Relaxed surfaces of Rh5Pt2 (C2/m)

Miller indices refer to the conventional cell with roughly a = 8.6 Å, b = 3.8 Å, c = 6.1 Å, beta = 98.1°. A slab's termination, or an adsorbate's site, needn't be the most stable one. Unless it was free, the lattice is the bulk crystal's, which may come from another functional.

A (31-1) slab (10 Pt and 25 Rh atoms), relaxed in r2SCAN:
35
Lattice="7.1812 0 0 -3.5844 6.2256 0 0 0 23.2289" pbc="T T F"
Rh 0.016 0.017 7.25
Rh 2.558 0.88 7.233
Pt 5.136 1.772 7.184
Rh 0.527 2.683 7.245
Rh 3.075 3.546 7.233
Pt -1.538 4.459 7.163
Rh 1.032 5.338 7.245
Rh 4.112 0.597 9.414
Rh -0.514 1.479 9.418
Pt 2.063 2.36 9.421
Rh 4.64 3.277 9.417
Rh -0.004 4.14 9.402
Pt 2.569 5.053 9.418
Rh -2.034 5.932 9.405
Rh 5.648 0.302 11.62
Rh 1.035 1.188 11.614
Rh 3.603 2.074 11.609
Pt -1.012 2.951 11.62
Rh 1.556 3.863 11.63
Rh 4.111 4.738 11.599
Pt -0.503 5.65 11.609
Pt 0.006 0.015 13.808
Rh 2.583 0.896 13.811
Rh 5.139 1.779 13.815
Rh 0.519 2.669 13.824
Pt 3.098 3.548 13.811
Rh -1.511 4.461 13.827
Rh 1.026 5.324 13.812
Pt 4.115 0.603 16.045
Rh -0.489 1.496 15.996
Rh 2.054 2.359 15.979
Rh 4.635 3.264 15.984
Rh 2.592 5.055 15.996
Rh -2.042 5.918 15.984
Pt 0.023 4.143 16.066

A (112) slab (10 Pt and 25 Rh atoms), relaxed in r2SCAN:
35
Lattice="4.7058 0 0 2.3464 9.4994 0 0 0 23.2355" pbc="T T F"
Rh 0.77 1.357 7.235
Pt 3.126 2.708 7.187
Rh 5.475 4.059 7.246
Rh 3.157 5.422 7.246
Rh 5.469 6.779 7.241
Pt 3.124 8.118 7.168
Rh 3.148 0.003 7.25
Pt 1.561 0.005 9.428
Rh 3.916 1.355 9.422
Rh 1.57 2.708 9.418
Rh 3.918 4.062 9.408
Pt 1.561 5.416 9.41
Rh 3.925 6.785 9.427
Rh 6.258 8.14 9.402
Rh 0 0 11.618
Rh 2.349 1.358 11.622
Pt 4.707 2.704 11.607
Rh 2.37 4.069 11.619
Rh 4.682 5.43 11.617
Pt 2.345 6.795 11.629
Rh 4.703 8.141 11.614
Rh 0.794 1.36 13.833
Rh 3.127 2.714 13.809
Pt 5.491 4.083 13.825
Rh 3.134 5.437 13.828
Rh 5.482 6.792 13.817
Rh 3.136 8.145 13.814
Pt 5.491 9.495 13.807
Rh 1.583 2.72 15.994
Rh 3.895 4.078 15.989
Rh 1.577 5.44 15.99
Pt 3.926 6.791 16.049
Rh 6.282 8.142 16
Rh 3.904 9.497 15.985
Pt 3.928 1.381 16.068

A (111) slab (8 Pt and 20 Rh atoms), relaxed in r2SCAN with the first 10 atoms held:
28
Lattice="4.7058 0 0 0.7831 7.1409 0 0 0 25.7143" pbc="T T F"
Pt 3.924 2.686 10.97
Rh 1.56 1.376 11.372
Rh 3.945 0.098 11.817
Pt 2.364 5.929 12.22
Rh 4.711 4.65 12.645
Rh 2.362 3.363 13.069
Rh 4.719 2.076 13.494
Pt 2.361 0.797 13.919
Rh 0.78 6.628 14.322
Rh 3.165 5.35 14.767
Rh 0.82 7.061 7.348
Rh 3.129 5.839 7.71
Pt 0.775 4.545 8.028
Rh 3.114 3.309 8.473
Rh 0.787 2.015 8.838
Pt 3.109 0.752 9.203
Rh 1.565 6.564 9.726
Rh 3.935 5.273 10.164
Rh 1.569 3.957 10.566
Pt 0.808 4.059 15.153
Rh 3.147 2.752 15.549
Rh 0.791 1.442 15.986
Rh 3.166 0.12 16.466
Pt 1.571 6.017 16.966
Rh 3.932 4.717 17.229
Rh 1.607 3.429 17.641
Pt 3.945 2.163 18.051
Rh 1.594 0.963 18.373

A (113) slab (14 Pt and 35 Rh atoms), relaxed in r2SCAN:
49
Lattice="4.7058 0 0 -0.7961 12.4106 0 0 0 26.0044" pbc="T T F"
Rh 3.118 11.61 7.34
Pt 1.566 0.451 7.509
Rh 3.906 1.751 7.771
Rh 1.582 3.097 8.001
Rh 3.905 4.392 8.229
Pt 1.557 5.711 8.379
Rh 3.917 7.06 8.695
Rh 1.54 8.371 8.899
Pt 3.915 9.711 9.013
Rh 1.548 11.03 9.346
Rh -0.792 12.391 9.649
Rh 2.367 1.343 9.908
Pt 0.012 2.678 10.134
Rh 2.364 4.02 10.391
Rh -0.016 5.356 10.596
Pt 2.334 6.689 10.846
Rh -0.021 8.031 11.046
Rh 2.344 9.355 11.279
Rh -0.01 10.678 11.511
Pt 2.352 12.003 11.781
Rh 0.812 0.938 12.04
Rh 3.129 2.288 12.287
Pt 0.787 3.627 12.562
Rh 3.137 4.956 12.769
Rh 0.783 6.283 13.002
Rh 3.135 7.609 13.236
Pt 0.779 8.938 13.442
Rh 3.143 10.277 13.717
Rh 0.754 11.627 13.965
Pt 3.92 0.562 14.223
Rh 1.576 1.887 14.493
Rh 3.928 3.21 14.725
Rh 1.588 4.534 14.959
Pt 3.938 5.876 15.158
Rh 1.582 7.209 15.408
Rh 3.908 8.545 15.614
Pt 1.554 9.887 15.87
Rh 3.905 11.222 16.097
Rh 2.358 0.174 16.356
Rh 0.018 1.535 16.659
Pt 2.357 2.854 16.991
Rh 0.026 4.194 17.105
Rh 2.355 5.505 17.309
Pt 0.009 6.854 17.626
Rh 2.367 8.173 17.775
Rh -0.016 9.469 18.003
Rh 2.366 10.814 18.233
Pt 0 12.114 18.496
Rh 3.154 0.955 18.664

A (110) slab (8 Pt and 20 Rh atoms), relaxed in r2SCAN with the first 10 atoms held:
28
Lattice="4.7058 0 0 -0.7802 6.0236 0 0 0 27.8204" pbc="T T F"
Rh 0.013 4.907 11.667
Pt 1.581 1.416 12.166
Pt 2.361 4 12.664
Rh 3.928 0.509 13.163
Rh -0.003 3.055 13.657
Rh 0.799 5.619 14.164
Rh 2.381 2.158 14.671
Rh 3.156 4.704 15.164
Pt 0.017 1.214 15.663
Pt 0.798 3.798 16.161
Rh 0.005 0.039 7.357
Rh 0.752 2.532 7.811
Rh 1.54 5.1 8.226
Pt 3.088 1.645 8.587
Pt 3.892 4.17 9.128
Rh 0.782 0.703 9.694
Rh 1.569 3.263 10.179
Rh 2.384 5.811 10.687
Rh 3.954 2.356 11.17
Rh 2.357 0.31 16.663
Rh 3.132 2.864 17.138
Rh 3.922 5.422 17.635
Rh 0.83 1.951 18.146
Rh 1.611 4.516 18.672
Pt 3.215 0.986 19.24
Pt 3.966 3.614 19.661
Rh 0.861 0.129 20.007
Rh 1.609 2.642 20.458

A (401) slab (12 Pt and 30 Rh atoms), relaxed in r2SCAN:
42
Lattice="3.8357 0 0 -1.9179 13.4433 0 0 0 23.9915" pbc="T T F"
Pt 1.918 3.852 7.235
Pt 1.918 7.689 7.244
Rh 0 1.915 7.267
Rh 0 5.764 7.279
Rh 0 9.595 7.282
Rh 1.918 11.541 7.275
Rh 0 13.44 7.281
Rh 0 0.001 9.118
Pt 1.918 1.904 9.117
Rh 0 3.846 9.122
Rh 1.918 5.765 9.095
Rh 0 7.682 9.104
Rh 1.918 9.608 9.091
Pt 0 11.534 9.105
Rh 1.918 0.001 11.025
Rh 0 1.921 11.026
Rh 1.918 3.842 11.002
Pt 0 5.776 11.02
Rh 1.918 7.681 11.017
Pt 0 9.587 11.031
Rh 1.918 11.519 11.04
Pt 0 0.015 12.961
Rh 1.918 1.921 12.975
Pt 0 3.825 12.971
Rh 1.918 5.76 12.989
Rh 0 7.68 12.966
Rh 1.918 9.601 12.966
Rh 0 11.526 12.952
Rh 0 1.919 14.888
Rh 1.918 3.836 14.897
Rh 0 5.756 14.87
Pt 1.918 7.697 14.874
Rh 0 9.601 14.873
Pt 1.918 11.511 14.886
Rh 0 13.437 14.901
Rh 0 0.007 16.71
Pt 1.918 1.913 16.748
Rh 0 3.837 16.713
Rh 0 7.686 16.724
Rh 1.918 9.605 16.711
Rh 0 11.504 16.716
Pt 1.918 5.75 16.756

A (20-3) slab (12 Pt and 30 Rh atoms), relaxed in r2SCAN:
42
Lattice="3.8357 0 0 1.9179 13.4558 0 0 0 23.9734" pbc="T T F"
Pt 3.836 3.834 7.216
Pt 1.918 9.609 7.24
Rh 1.918 1.925 7.267
Rh 1.918 5.778 7.275
Rh 3.836 7.689 7.271
Rh 3.836 11.533 7.269
Rh 1.918 13.452 7.279
Rh 3.836 1.934 9.094
Rh 1.918 3.828 9.104
Pt 3.836 5.774 9.116
Rh 1.918 7.687 9.098
Rh 3.836 9.611 9.098
Rh 1.918 11.532 9.092
Pt 3.836 13.453 9.094
Pt 1.918 1.926 11.032
Rh 3.836 3.853 11.017
Rh 1.918 5.769 11.012
Rh 3.836 7.685 11.013
Pt 1.918 9.608 10.998
Rh 3.836 11.554 11.02
Rh 1.918 13.435 11.012
Pt 3.836 5.765 12.941
Rh 1.918 0.006 12.96
Rh 3.836 1.922 12.961
Rh 1.918 3.838 12.957
Rh 1.918 7.712 12.961
Rh 3.836 9.592 12.954
Pt 1.918 11.538 12.975
Rh 3.836 0.003 14.876
Pt 1.918 1.917 14.858
Rh 3.836 3.863 14.87
Rh 1.918 5.756 14.88
Pt 3.836 7.693 14.88
Rh 1.918 9.614 14.881
Rh 3.836 11.535 14.876
Rh 1.918 0.002 16.702
Rh 3.836 1.912 16.698
Rh 3.836 5.766 16.707
Rh 1.918 7.695 16.695
Rh 3.836 9.613 16.705
Pt 1.918 11.538 16.734
Pt 1.918 3.857 16.758

A (110) slab (16 Pt and 40 Rh atoms), relaxed in r2SCAN:
56
Lattice="7.1899 0 0 2.0513 7.8849 0 0 0 28.3274" pbc="T T F"
Rh 0.06 0.017 7.381
Rh 2.544 0.735 7.844
Rh 7.189 4.706 7.838
Rh 5.118 1.453 8.266
Rh 2.541 5.479 8.29
Pt 7.709 2.263 8.598
Pt 5.085 6.126 8.644
Pt 3.121 3.006 9.065
Pt 7.643 6.898 9.135
Rh 5.635 3.664 9.639
Rh 3.078 7.621 9.72
Rh 3.602 0.491 10.19
Rh 8.209 4.407 10.163
Rh 6.172 1.184 10.686
Rh 3.618 5.103 10.689
Rh 1.566 1.917 11.172
Rh 6.19 5.848 11.182
Rh 4.132 2.666 11.667
Rh 8.751 6.603 11.678
Pt 6.684 3.394 12.166
Pt 4.118 7.327 12.163
Pt 4.645 0.203 12.668
Pt 2.077 4.142 12.654
Rh 7.188 0.931 13.151
Rh 4.623 4.869 13.162
Rh 2.551 1.665 13.652
Rh 7.177 5.612 13.666
Rh 5.139 2.404 14.162
Rh 2.579 6.335 14.165
Rh 7.731 3.127 14.662
Rh 5.167 7.074 14.675
Rh 3.095 3.87 15.165
Rh 7.72 7.808 15.177
Pt 1.021 0.651 15.659
Pt 5.641 4.597 15.674
Pt 3.6 1.412 16.164
Pt 8.224 5.345 16.162
Rh 6.157 2.137 16.649
Rh 3.586 6.073 16.66
Rh 1.528 2.891 17.146
Rh 6.152 6.822 17.156
Rh 4.1 3.636 17.639
Rh 8.736 7.555 17.642
Rh 2.064 0.363 18.138
Rh 6.699 4.332 18.165
Rh 4.64 1.119 18.607
Rh 2.083 5.075 18.689
Pt 7.265 1.841 19.192
Pt 4.596 5.733 19.263
Pt 2.633 2.613 19.683
Pt 7.199 6.476 19.729
Rh 5.177 3.26 20.038
Rh 2.6 7.286 20.061
Rh 3.123 0.119 20.484
Rh 7.719 4.033 20.489
Rh 5.607 0.838 20.946

A (010) slab (12 Pt and 30 Rh atoms), relaxed in r2SCAN:
42
Lattice="6.074 0 0 1.2088 8.509 0 0 0 23.9293" pbc="T T F"
Pt 4.861 3.646 7.206
Pt 2.421 4.863 7.206
Rh 0 0 7.265
Rh 3.646 1.226 7.256
Rh 1.208 2.434 7.256
Rh 6.075 6.075 7.256
Rh 3.637 7.283 7.256
Pt 1.812 0.612 9.088
Rh 5.471 1.823 9.078
Rh 3.036 3.023 9.079
Rh 0.604 4.254 9.078
Rh 4.246 5.486 9.079
Rh 1.812 6.686 9.078
Pt 5.471 7.897 9.088
Rh 0 0 10.992
Rh 3.634 1.231 10.995
Rh 1.21 2.433 10.996
Pt 4.873 3.645 10.992
Pt 2.41 4.864 10.992
Rh 6.072 6.076 10.996
Rh 3.649 7.278 10.995
Pt 1.805 0.609 12.937
Rh 5.468 1.821 12.933
Rh 3.045 3.023 12.934
Rh 0.604 4.254 12.937
Rh 4.238 5.486 12.934
Rh 1.815 6.688 12.933
Pt 5.478 7.9 12.937
Pt 4.866 3.643 14.842
Pt 2.417 4.866 14.842
Rh 0 0 14.851
Rh 3.642 1.231 14.851
Rh 1.207 2.432 14.852
Rh 6.075 6.077 14.852
Rh 3.641 7.278 14.851
Pt 1.817 0.608 16.723
Rh 5.47 1.821 16.673
Rh 3.033 3.028 16.674
Rh 0.604 4.254 16.665
Rh 4.25 5.481 16.674
Rh 1.812 6.688 16.673
Pt 5.466 7.901 16.723

A (111) slab (16 Pt and 40 Rh atoms), relaxed in r2SCAN:
56
Lattice="4.7058 0 0 1.5663 14.2818 0 0 0 26.139" pbc="T T F"
Rh 1.602 14.177 7.348
Rh 3.929 12.949 7.717
Rh 3.116 5.768 7.76
Pt 1.58 11.667 8.046
Pt 0.765 4.554 8.072
Rh 3.111 3.306 8.478
Rh 3.913 10.42 8.5
Rh 0.782 1.979 8.844
Rh 1.588 9.161 8.92
Pt 3.111 0.738 9.202
Pt 3.943 7.841 9.174
Rh 1.555 6.58 9.668
Rh 2.354 13.709 9.729
Rh 3.926 5.281 10.144
Rh 4.731 12.397 10.171
Rh 1.578 3.956 10.573
Rh 2.36 11.097 10.586
Pt 3.93 2.667 10.973
Pt 4.698 9.797 10.99
Rh 1.567 1.371 11.368
Rh 2.346 8.499 11.385
Rh 3.949 0.089 11.819
Rh 4.737 7.223 11.813
Pt 2.373 5.931 12.222
Pt 3.155 13.065 12.218
Rh 4.716 4.653 12.635
Rh 5.507 11.786 12.649
Rh 2.356 3.364 13.053
Rh 3.152 10.503 13.086
Rh 4.707 2.081 13.49
Rh 5.498 9.214 13.504
Pt 2.353 0.802 13.921
Pt 3.135 7.936 13.917
Rh 0.771 6.644 14.326
Rh 1.558 13.778 14.32
Rh 3.162 5.368 14.753
Rh 3.941 12.497 14.771
Pt 0.81 4.07 15.149
Pt 1.578 11.2 15.166
Rh 3.148 2.77 15.553
Rh 3.93 9.911 15.566
Rh 0.777 1.471 15.968
Rh 1.582 8.586 15.995
Rh 3.154 0.158 16.41
Rh 3.953 7.287 16.471
Pt 2.396 13.129 16.937
Pt 1.565 6.026 16.965
Rh 3.92 4.706 17.219
Rh 4.725 11.888 17.295
Rh 1.595 3.447 17.639
Rh 2.397 10.561 17.66
Pt 3.927 2.2 18.093
Pt 4.743 9.313 18.067
Rh 1.578 0.918 18.422
Rh 2.392 8.099 18.379
Rh 5.472 13.972 18.791

A (22-3) slab (16 Pt and 40 Rh atoms), relaxed in r2SCAN:
56
Lattice="4.7058 0 0 -1.5444 15.5217 0 0 0 23.8613" pbc="T T F"
Rh 4.705 0 7.338
Pt 3.143 2.218 7.291
Rh 1.564 4.396 7.332
Rh 0.008 6.667 7.32
Rh 3.149 8.865 7.328
Rh 1.6 11.08 7.335
Pt 0.023 13.325 7.281
Rh 2.356 -0.001 8.507
Rh 0.785 2.211 8.523
Rh 3.943 4.443 8.493
Pt 2.357 6.651 8.453
Rh 0.802 8.866 8.521
Pt -0.762 11.075 8.497
Rh 2.364 13.296 8.544
Pt 0.003 0.01 9.915
Rh 3.143 2.218 9.914
Pt 1.579 4.427 9.92
Rh -0.006 6.637 9.892
Rh 3.156 8.867 9.902
Rh 1.584 11.072 9.907
Rh 0.038 13.305 9.92
Rh 0.793 2.221 11.286
Rh 3.928 4.435 11.282
Rh 2.381 6.662 11.274
Pt 0.797 8.871 11.27
Rh -0.764 11.074 11.287
Pt 2.379 13.28 11.289
Rh 0.8 15.505 11.283
Rh 0.015 0.005 12.578
Pt 3.142 2.23 12.572
Rh 1.579 4.437 12.575
Pt 0.018 6.639 12.591
Rh 3.14 8.849 12.587
Rh 1.593 11.075 12.58
Rh 0.022 13.289 12.575
Rh 0.777 2.206 13.942
Pt -0.764 11.084 13.941
Rh 2.377 13.292 13.947
Pt 0.812 15.5 13.947
Rh 3.937 4.438 13.955
Rh 2.365 6.644 13.959
Rh 0.821 8.873 13.97
Rh 3.157 2.215 15.318
Rh 0.013 6.644 15.34
Rh 0.03 13.3 15.338
Pt 1.577 4.435 15.364
Pt 3.163 8.859 15.408
Rh 1.577 11.068 15.368
Rh -1.541 15.512 15.354
Rh 3.921 4.43 16.527
Rh 2.372 6.646 16.534
Rh 0.807 8.844 16.542
Rh -0.749 11.115 16.529
Rh 0.816 15.511 16.524
Pt 0.792 2.185 16.58
Pt 2.378 13.293 16.571

A (51-1) slab (14 Pt and 35 Rh atoms), relaxed in r2SCAN:
49
Lattice="7.1837 0 0 -1.5525 8.8719 0 0 0 25" pbc="T T F"
Rh -0.03 2.799 7.335
Rh 4.641 1.961 7.533
Pt 2.06 1.177 7.679
Rh 6.667 0.288 7.942
Pt 2.533 8.309 8.053
Rh -0.036 7.451 8.353
Rh 4.604 6.642 8.56
Rh 2.054 5.787 8.769
Rh -0.519 4.923 8.881
Pt 4.086 4.063 9.08
Rh 1.567 3.21 9.355
Pt 6.174 2.344 9.664
Rh 3.59 1.459 9.879
Rh 1.026 0.598 10.096
Rh 4.086 8.588 10.304
Rh 1.523 7.743 10.51
Pt -1.048 6.867 10.748
Rh 3.58 6 10.956
Pt 1.026 5.138 11.159
Rh 5.634 4.287 11.419
Rh 3.066 3.443 11.608
Rh 0.518 2.576 11.85
Rh 5.126 1.731 12.035
Pt 2.554 0.862 12.277
Rh 0 0 12.5
Pt 3.078 8.01 12.723
Rh 0.505 7.141 12.965
Rh 5.113 6.296 13.15
Rh 2.565 5.428 13.392
Rh -0.002 4.585 13.581
Pt 4.605 3.734 13.841
Rh 2.052 2.872 14.044
Pt 6.679 2.005 14.252
Rh 4.108 1.129 14.49
Rh 1.545 0.284 14.696
Rh 4.605 8.274 14.904
Rh 2.041 7.413 15.121
Pt -0.542 6.528 15.336
Rh 4.065 5.661 15.645
Pt 1.545 4.809 15.921
Rh 6.15 3.949 16.119
Rh 3.577 3.085 16.231
Rh 1.027 2.23 16.44
Rh 5.667 1.421 16.647
Pt 3.099 0.563 16.947
Rh -1.036 8.584 17.058
Pt 3.571 7.695 17.321
Rh 0.991 6.911 17.467
Rh 5.662 6.073 17.665

A (313) slab (16 Pt and 40 Rh atoms), relaxed in r2SCAN with the first 21 atoms held:
56
Lattice="7.1812 0 0 1.5271 9.6682 0 0 0 25.5355" pbc="T T F"
Pt 7.683 7.175 10.643
Rh 0 0 10.836
Pt 1.025 2.494 11.03
Rh 2.036 5.015 11.227
Rh 3.071 7.517 11.453
Rh 2.564 0.354 11.647
Rh 3.599 2.856 11.873
Pt 4.61 5.377 12.07
Rh 5.635 7.871 12.264
Pt 5.133 0.696 12.458
Rh 6.144 3.218 12.655
Rh 7.179 5.72 12.881
Rh 8.199 8.225 13.075
Rh 0.526 1.059 13.301
Pt 1.537 3.58 13.498
Rh 2.562 6.074 13.692
Pt 3.587 8.567 13.885
Rh 3.071 1.42 14.082
Rh 4.106 3.923 14.308
Rh 5.126 6.427 14.503
Rh 6.161 8.93 14.729
Rh 3.667 3.277 7.348
Rh 4.675 5.718 7.541
Rh 5.672 8.183 7.734
Pt 5.102 1.071 7.844
Rh 6.183 3.574 8.087
Pt 7.212 6.066 8.183
Rh 8.157 8.618 8.425
Rh 0.468 1.444 8.621
Rh 1.517 3.939 8.748
Rh 2.557 6.471 8.989
Pt 3.532 8.969 9.103
Rh 3.018 1.758 9.381
Pt 4.078 4.29 9.664
Rh 5.09 6.833 9.852
Rh 6.101 9.311 10.06
Rh 5.624 2.135 10.255
Rh 6.692 4.65 10.469
Pt 5.626 1.781 14.898
Rh 6.638 4.292 15.093
Pt 7.717 6.784 15.271
Rh 1.566 9.294 15.481
Rh 1.049 2.108 15.68
Rh 2.081 4.642 15.885
Rh 3.152 7.171 16.185
Pt 4.147 9.649 16.462
Rh 3.607 2.479 16.562
Pt 4.634 4.979 16.837
Rh 5.67 7.486 16.907
Rh 5.182 0.321 17.113
Rh 6.139 2.83 17.286
Rh 7.175 5.365 17.487
Pt 8.233 7.885 17.718
Rh 0.467 0.75 17.821
Pt 1.474 3.21 18.038
Rh 2.458 5.669 18.189

A (421) slab (16 Pt and 40 Rh atoms), relaxed in r2SCAN:
56
Lattice="8.1474 0 0 -0.9073 8.9609 0 0 0 23.8722" pbc="T T F"
Rh 2.268 0.658 7.333
Rh 6.803 1.916 7.328
Rh 3.141 3.148 7.337
Rh -0.451 4.455 7.332
Rh 4.085 5.796 7.332
Pt 0.434 7.063 7.301
Pt 4.995 8.325 7.296
Rh 4.517 1.267 8.516
Rh 0.896 2.557 8.517
Pt 5.414 3.846 8.483
Pt 1.827 5.115 8.499
Rh 6.339 6.399 8.536
Rh 2.725 7.691 8.51
Rh 7.239 8.958 8.53
Pt 2.245 0.644 9.919
Pt 6.792 1.909 9.925
Rh 3.166 3.198 9.904
Rh -0.445 4.485 9.896
Rh 4.074 5.749 9.908
Rh 0.451 7.022 9.931
Rh 4.971 8.317 9.925
Rh 4.524 1.283 11.278
Rh 0.9 2.555 11.297
Rh 5.425 3.825 11.303
Rh 1.812 5.112 11.284
Pt 6.321 6.398 11.273
Pt 2.725 7.664 11.284
Rh 7.236 8.952 11.291
Rh 2.261 0.622 12.594
Rh 6.789 1.914 12.582
Pt 3.153 3.202 12.588
Pt -0.444 4.468 12.599
Rh 4.065 5.754 12.588
Rh 0.452 7.041 12.569
Rh 4.977 8.311 12.575
Rh 0.906 2.549 13.948
Rh 5.426 3.844 13.941
Pt 7.232 8.957 13.947
Pt 4.54 1.261 13.953
Rh 1.804 5.117 13.964
Rh 6.322 6.381 13.976
Rh 2.712 7.668 13.968
Rh 6.786 1.908 15.342
Rh 7.686 4.467 15.336
Rh 2.268 0.638 15.356
Rh 3.153 3.175 15.362
Pt 4.05 5.751 15.373
Pt 0.463 7.02 15.389
Rh 4.981 8.309 15.356
Rh 4.517 1.247 16.539
Rh 1.793 5.07 16.54
Rh 6.328 6.411 16.54
Rh 2.737 7.718 16.535
Rh 7.222 8.95 16.544
Pt 0.883 2.542 16.577
Pt 5.443 3.803 16.571

A (512) slab (16 Pt and 40 Rh atoms), relaxed in r2SCAN:
56
Lattice="8.1474 0 0 -3.173 9.2562 0 0 0 25.407" pbc="T T F"
Pt 4.11 8.15 7.377
Rh 5.432 5.84 7.739
Rh 6.79 3.549 8.091
Rh 1.889 6.992 8.244
Rh -0.018 1.195 8.41
Pt 3.196 4.654 8.561
Rh -1.787 8.129 8.731
Rh 4.544 2.385 8.956
Pt -0.359 5.825 8.953
Rh 5.827 0.05 9.232
Rh 0.935 3.479 9.389
Pt 2.299 1.174 9.68
Rh 4.069 6.956 9.689
Rh 5.465 4.63 10.028
Rh 0.431 8.132 10.122
Pt 6.791 2.296 10.393
Rh 1.784 5.784 10.557
Rh -3.158 9.252 10.764
Rh 3.128 3.428 10.923
Pt -1.819 6.926 11.132
Rh 4.485 1.115 11.262
Rh -0.448 4.621 11.504
Pt 2.713 8.074 11.68
Rh 0.901 2.283 11.86
Rh 4.07 5.76 12.038
Rh -0.916 9.226 12.219
Pt 5.407 3.449 12.445
Rh 0.448 6.918 12.606
Rh 6.792 1.128 12.801
Pt 1.833 4.598 12.962
Rh 4.983 8.077 13.188
Rh 3.17 2.287 13.369
Rh -1.809 5.763 13.547
Pt 1.354 9.229 13.727
Rh -0.46 3.426 13.903
Rh 2.756 6.931 14.145
Pt 0.912 1.121 14.275
Rh 4.112 4.619 14.484
Rh -0.922 8.051 14.643
Rh 5.457 2.263 14.85
Pt 0.449 5.751 15.014
Rh 3.636 9.171 15.285
Rh 1.775 3.416 15.379
Rh 3.171 1.091 15.718
Pt 4.941 6.873 15.727
Rh 6.305 4.568 16.018
Rh 1.413 7.997 16.176
Pt -0.548 2.222 16.454
Rh 2.696 5.662 16.451
Rh -2.293 9.173 16.676
Pt 4.044 3.392 16.846
Rh -0.889 6.852 16.997
Rh 5.351 1.054 17.163
Rh 0.45 4.497 17.316
Rh 1.808 2.206 17.668
Pt -0.043 9.153 18.03

A (114) slab (32 Pt and 80 Rh atoms), relaxed in r2SCAN:
112
Lattice="4.7058 0 0 1.5344 31.1349 0 0 0 25.1646" pbc="T T F"
Rh 0.045 0.104 7.352
Rh 1.56 8.548 7.529
Rh 2.317 24.12 7.528
Rh 2.368 1.342 7.678
Rh 3.112 16.982 7.708
Pt 3.921 9.767 7.827
Pt 4.672 25.328 7.826
Pt 4.73 2.639 7.971
Pt 5.47 18.187 7.978
Rh 1.573 11.036 8.236
Rh 2.312 26.611 8.226
Rh 2.377 3.915 8.421
Rh 3.134 19.476 8.416
Rh 3.938 12.349 8.592
Rh 4.687 27.903 8.58
Rh 4.7 5.188 8.763
Rh 5.459 20.783 8.763
Rh 2.313 29.186 8.868
Pt 2.358 6.495 9.017
Rh 1.548 13.599 8.952
Pt 3.118 22.065 9.018
Pt 3.913 14.913 9.162
Pt 4.643 30.447 9.225
Rh 4.686 7.759 9.476
Rh 5.454 23.32 9.468
Rh 0.789 0.659 9.735
Rh 1.539 16.198 9.655
Rh 2.342 9.068 9.909
Rh 3.104 24.648 9.913
Rh 3.136 1.97 10.105
Rh 3.882 17.511 10.073
Rh 4.705 10.407 10.296
Rh 5.46 25.966 10.299
Pt 0.783 3.29 10.518
Pt 1.547 18.841 10.497
Pt 2.347 11.712 10.677
Pt 3.105 27.288 10.655
Rh 3.899 20.168 10.848
Rh 3.134 4.608 10.86
Rh 4.707 13.036 11.051
Rh 5.478 28.599 11.053
Rh 0.79 5.896 11.239
Rh 1.555 21.455 11.238
Rh 2.341 14.342 11.416
Rh 3.111 29.902 11.423
Rh 3.135 7.181 11.625
Rh 3.908 22.756 11.615
Pt 3.93 0.056 11.834
Pt 4.694 15.624 11.813
Pt 0.78 8.466 11.996
Pt 1.553 24.037 12.002
Rh 1.569 1.348 12.196
Rh 2.342 16.91 12.19
Rh 3.152 9.784 12.377
Rh 3.92 25.342 12.391
Rh 3.923 2.644 12.599
Rh 4.695 18.212 12.566
Rh 0.76 11.071 12.788
Rh 1.527 26.649 12.773
Rh 1.571 3.946 12.975
Rh 2.344 19.507 12.969
Pt 3.133 12.39 13.169
Pt 3.894 27.954 13.163
Pt 4.688 20.8 13.33
Pt 3.924 5.231 13.351
Rh 0.778 13.675 13.539
Rh 1.539 29.235 13.55
Rh 1.572 6.514 13.749
Rh 2.336 22.089 13.742
Rh 3.123 14.96 13.926
Rh 3.892 30.536 13.927
Rh 3.911 7.82 14.113
Rh 4.675 23.392 14.111
Rh 4.72 0.688 14.316
Rh 5.484 16.248 14.305
Pt 1.565 9.144 14.487
Pt 2.342 24.703 14.51
Pt 3.13 17.566 14.647
Pt 2.366 2.015 14.668
Rh 3.913 10.449 14.869
Rh 4.693 26.025 14.866
Rh 4.737 3.344 15.092
Rh 5.482 18.885 15.059
Rh 1.571 11.788 15.256
Rh 2.343 27.342 15.251
Rh 3.123 20.197 15.43
Rh 2.374 4.658 15.51
Rh 3.932 13.097 15.689
Rh 4.699 28.671 15.697
Pt 5.51 21.544 15.94
Pt 4.705 5.943 16.002
Pt 1.555 14.36 16.148
Pt 2.329 29.926 16.147
Rh 2.365 7.257 16.213
Rh 3.135 22.804 16.297
Rh 3.159 0.073 16.402
Rh 3.918 15.668 16.402
Rh 4.68 8.507 16.573
Rh 5.466 24.087 16.585
Rh 0.779 1.38 16.749
Rh 1.536 16.941 16.743
Rh 2.34 9.82 16.929
Rh 3.135 25.38 16.939
Pt 3.149 2.669 17.186
Pt 3.889 18.217 17.194
Pt 4.697 11.088 17.338
Pt 5.481 26.663 17.339
Rh 0.801 3.874 17.456
Rh 1.545 19.514 17.487
Rh 2.352 12.308 17.636
Rh 3.13 27.87 17.636
Rh 3.868 20.752 17.812

A (31-2) slab (12 Pt and 30 Rh atoms), relaxed in r2SCAN with the first 16 atoms held:
42
Lattice="7.1812 0 0 0.5236 7.1708 0 0 0 25.6086" pbc="T T F"
Rh 1.561 5.055 10.739
Pt 6.168 4.181 11.02
Rh 3.599 3.342 11.284
Rh 1.035 2.501 11.559
Rh 5.652 1.66 11.834
Pt 3.083 0.82 12.098
Rh 1.033 7.117 12.378
Rh 5.669 6.305 12.664
Pt 3.095 5.431 12.945
Rh 0.525 4.592 13.209
Rh 5.143 3.751 13.484
Rh 2.579 2.91 13.759
Pt 7.191 2.071 14.023
Rh 4.617 1.197 14.303
Rh 2.072 0.384 14.589
Pt 7.203 6.681 14.869
Pt 5.106 1.594 7.321
Rh 2.597 0.764 7.583
Rh 0.045 0.017 7.822
Rh 5.137 6.289 8.074
Pt 2.562 5.474 8.247
Rh 7.184 4.662 8.569
Rh 4.644 3.815 8.791
Pt 2.063 2.956 9.009
Rh 6.71 2.154 9.325
Rh 4.102 1.275 9.688
Rh 1.538 0.437 9.945
Pt 6.681 6.76 10.218
Rh 4.107 5.849 10.479
Rh 4.618 5.873 15.127
Rh 2.057 4.987 15.362
Rh 6.69 4.139 15.635
Pt 4.109 3.291 15.904
Rh 1.502 2.394 16.285
Rh 6.182 1.599 16.55
Pt 3.601 0.755 16.898
Rh 1.547 7.07 17.022
Rh 6.17 6.23 17.275
Rh 3.588 5.419 17.528
Pt 1 4.548 17.815
Rh 5.626 3.764 18.003
Rh 3.108 2.99 18.263
